Relaxed structures: Fm-3m Pt(111) on Pm-3m VIr3(111)

4 cells of Pt(111) on 1 of VIr3(111), with [01-1] along [10-1]; the film is strained by −3.5% and −3.5% in the plane and +4.7% along its normal. The learned potential PET-MAD placed the film on the substrate, for up to three pairs of terminations. DFT then relaxed up to 6 Å on each side of the interface, with the rest of the substrate held and the rest of the film rigid, and the same atoms of each slab alone.

The interface (Ir18Pt24V6), relaxed in r2SCAN+rVV10:
48
Lattice="5.3735 0 0 -2.6868 4.6536 0 0 0 38.4" pbc="T T F"
Ir 0.002 1.585 6.697
Ir -1.313 3.859 6.698
Ir 1.316 3.86 6.696
V 2.688 1.549 6.757
V -0.003 3.103 8.736
Ir 1.338 0.774 8.831
Ir 4.033 0.774 8.829
Ir 2.687 3.108 8.831
Ir 2.688 0.005 11.025
Ir 1.345 2.324 11.026
Ir 4.027 2.327 11.025
V -2.682 4.653 11.079
Ir 0.003 1.548 13.223
V 2.687 1.552 13.163
Ir -1.339 3.877 13.221
Ir 1.349 3.878 13.223
Ir 1.341 0.767 15.416
Ir 4.045 0.769 15.424
Ir 2.694 3.111 15.417
V 0.001 3.103 15.485
Ir 1.343 2.329 17.547
Ir -1.331 2.331 17.554
V -2.675 4.648 17.596
Ir 0.003 4.643 17.554
Pt 1.339 0.769 19.818
Pt 4.045 0.769 19.817
Pt 2.692 3.113 19.818
Pt 0.007 3.1 19.859
Pt 0.002 1.555 22.199
Pt 2.69 1.554 22.224
Pt -1.343 3.883 22.205
Pt 1.345 3.882 22.199
Pt 2.609 0.052 24.588
Pt 5.296 0.053 24.578
Pt 1.266 2.38 24.584
Pt 3.954 2.38 24.587
Pt 1.152 0.895 26.951
Pt 3.839 0.895 26.951
Pt -0.192 3.222 26.951
Pt 2.495 3.222 26.951
Pt -0.188 1.668 29.317
Pt 2.498 1.668 29.317
Pt -1.532 3.995 29.317
Pt 1.155 3.995 29.317
Pt 2.495 0.116 31.728
Pt 5.182 0.116 31.728
Pt 1.152 2.443 31.728
Pt 3.839 2.443 31.728

The strained slab of Fm-3m Pt(111) alone (Pt24), relaxed in r2SCAN+rVV10:
24
Lattice="5.3735 0 0 -2.6868 4.6536 0 0 0 25.6" pbc="T T F"
Pt -1.207 2.305 6.835
Pt 1.48 2.305 6.834
Pt -2.55 4.631 6.834
Pt 0.137 4.631 6.835
Pt 1.04 0.997 9.246
Pt 3.727 0.997 9.246
Pt -0.303 3.324 9.246
Pt 2.384 3.324 9.246
Pt -0.899 2.111 11.627
Pt 1.788 2.111 11.627
Pt -2.242 4.438 11.627
Pt 0.445 4.438 11.627
Pt 1.337 0.82 14.013
Pt 4.024 0.82 14.013
Pt -0.007 3.147 14.013
Pt 2.68 3.147 14.013
Pt -0.004 1.593 16.378
Pt 2.683 1.593 16.378
Pt -1.347 3.92 16.378
Pt 1.34 3.92 16.378
Pt -0.007 0.041 18.79
Pt 2.68 0.041 18.79
Pt -1.35 2.368 18.79
Pt 1.337 2.368 18.79
